Relaxed surfaces of Ru3ScAl2 (P-3m1)

Miller indices refer to the conventional cell with roughly a = 4.3 Å, c = 10.6 Å. A slab's termination, or an adsorbate's site, needn't be the most stable one. Unless it was free, the lattice is the bulk crystal's, which may come from another functional.

A (0001) slab (8 Al, 12 Ru and 4 Sc atoms), relaxed in RPBE:
24
Lattice="4.3618 0 0 0 7.5549 0 0 0 25.7093" pbc="T T F"
Ru 0 0.089 7.925
Sc 2.181 6.123 8.3
Sc 0 2.68 8.428
Ru 2.181 1.176 9.34
Ru 0 5.113 9.473
Al 2.181 3.724 10.267
Al 0 0.054 10.366
Ru 0 2.559 11.09
Ru 2.181 6.271 11.071
Al 2.181 1.265 11.989
Al 0 5.037 12.066
Ru 2.181 3.774 12.843
Ru 0 0.003 12.867
Al 2.181 6.296 13.644
Al 0 2.513 13.72
Ru 2.181 1.218 14.619
Ru 0 5.061 14.638
Al 2.181 3.724 15.343
Al 0 0.053 15.443
Ru 2.181 6.219 16.236
Ru 0 2.601 16.37
Sc 2.181 1.097 17.281
Sc 0 5.209 17.409
Ru 2.181 3.688 17.785

A (0001) slab with N added as an adsorbate (16 Al, 1 N, 24 Ru and 8 Sc atoms), relaxed in RPBE with the first 34 atoms held:
49
Lattice="4.3618 7.5549 0 -4.3618 7.5549 0 0 0 25.7093" pbc="T T F"
Ru 0 0.089 6.675
Ru 0 7.644 6.675
Sc -2.181 6.123 7.05
Sc 2.181 6.123 7.05
Sc 0 2.68 7.178
Sc 0 10.235 7.178
Ru -2.181 8.731 8.09
Ru 2.181 8.731 8.09
Ru 0 5.113 8.223
Ru 0 12.668 8.223
Al -2.181 11.279 9.017
Al 2.181 11.279 9.017
Al 0 0.054 9.116
Al 0 7.608 9.116
Ru 0 2.559 9.84
Ru -2.181 6.271 9.821
Ru 2.181 6.271 9.821
Ru 0 10.114 9.84
Al -2.181 8.82 10.739
Al 2.181 8.82 10.739
Al 0 5.037 10.816
Al 0 12.592 10.816
Ru 0 0.003 11.617
Ru 0 7.558 11.617
Ru -2.181 11.329 11.593
Ru 2.181 11.329 11.593
Al -2.181 6.296 12.394
Al 2.181 6.296 12.394
Al 0 2.513 12.47
Al 0 10.068 12.47
Ru 0 5.061 13.388
Ru -2.181 8.773 13.369
Ru 2.181 8.773 13.369
Ru 0 12.616 13.388
Al -2.181 11.261 14.038
Al 2.181 11.302 14.111
Al -0.019 0.054 14.199
Al 0.019 7.609 14.199
Ru -2.181 6.278 14.949
Ru 2.181 6.211 15.03
Ru 0.014 2.62 15.163
Ru -0.014 10.175 15.163
Sc -2.181 8.546 16.043
Sc 2.181 8.687 16.055
Sc -0.109 5.278 16.245
Sc 0.109 12.833 16.245
Ru -2.181 11.321 16.461
Ru 2.181 11.181 16.571
N 2.181 5.576 16.912

A (0001) slab with N added as an adsorbate (16 Al, 1 N, 24 Ru and 8 Sc atoms), relaxed in RPBE with the first 34 atoms held:
49
Lattice="4.3618 7.5549 0 -4.3618 7.5549 0 0 0 25.7093" pbc="T T F"
Ru 0 0.089 6.675
Ru 0 7.644 6.675
Sc -2.181 6.123 7.05
Sc 2.181 6.123 7.05
Sc 0 2.68 7.178
Sc 0 10.235 7.178
Ru -2.181 8.731 8.09
Ru 2.181 8.731 8.09
Ru 0 5.113 8.223
Ru 0 12.668 8.223
Al -2.181 11.279 9.017
Al 2.181 11.279 9.017
Al 0 0.054 9.116
Al 0 7.608 9.116
Ru 0 2.559 9.84
Ru -2.181 6.271 9.821
Ru 2.181 6.271 9.821
Ru 0 10.114 9.84
Al -2.181 8.82 10.739
Al 2.181 8.82 10.739
Al 0 5.037 10.816
Al 0 12.592 10.816
Ru 0 0.003 11.617
Ru 0 7.558 11.617
Ru -2.181 11.329 11.593
Ru 2.181 11.329 11.593
Al -2.181 6.296 12.394
Al 2.181 6.296 12.394
Al 0 2.513 12.47
Al 0 10.068 12.47
Ru 0 5.061 13.388
Ru -2.181 8.773 13.369
Ru 2.181 8.773 13.369
Ru 0 12.616 13.388
Al 0 0.041 14.219
Al 0 7.582 14.155
Al -2.18 11.267 14.173
Al 2.18 11.267 14.173
Ru -2.197 6.233 14.969
Ru 2.197 6.233 14.969
Ru 0 2.505 15.093
Ru 0 10.104 15.089
Sc -2.056 8.668 16.04
Sc 2.056 8.668 16.04
Sc 0 12.644 16.096
Sc 0 5.43 16.19
Ru -1.859 3.673 16.718
Ru 1.859 3.673 16.718
N 0 3.184 16.949

A (0001) slab (16 Al, 24 Ru and 8 Sc atoms), relaxed in RPBE with the first 34 atoms held:
48
Lattice="4.3618 7.5549 0 -4.3618 7.5549 0 0 0 25.7093" pbc="T T F"
Ru 0 0.089 6.675
Ru 0 7.644 6.675
Sc -2.181 6.123 7.05
Sc 2.181 6.123 7.05
Sc 0 2.68 7.178
Sc 0 10.235 7.178
Ru -2.181 8.731 8.09
Ru 2.181 8.731 8.09
Ru 0 5.113 8.223
Ru 0 12.668 8.223
Al -2.181 11.279 9.017
Al 2.181 11.279 9.017
Al 0 0.054 9.116
Al 0 7.608 9.116
Ru 0 2.559 9.84
Ru -2.181 6.271 9.821
Ru 2.181 6.271 9.821
Ru 0 10.114 9.84
Al -2.181 8.82 10.739
Al 2.181 8.82 10.739
Al 0 5.037 10.816
Al 0 12.592 10.816
Ru 0 0.003 11.617
Ru 0 7.558 11.617
Ru -2.181 11.329 11.593
Ru 2.181 11.329 11.593
Al -2.181 6.296 12.394
Al 2.181 6.296 12.394
Al 0 2.513 12.47
Al 0 10.068 12.47
Ru 0 5.061 13.388
Ru -2.181 8.773 13.369
Ru 2.181 8.773 13.369
Ru 0 12.616 13.388
Al -2.12 11.282 14.078
Al 2.12 11.282 14.078
Al 0 0.066 14.228
Al 0 7.587 14.157
Ru -2.173 6.209 14.988
Ru 2.173 6.209 14.988
Ru 0 10.076 15.112
Ru 0 2.702 15.155
Sc -2.084 8.619 16.041
Sc 2.084 8.619 16.041
Sc 0 12.589 16.09
Sc 0 5.457 16.282
Ru -1.894 3.683 16.5
Ru 1.894 3.683 16.5
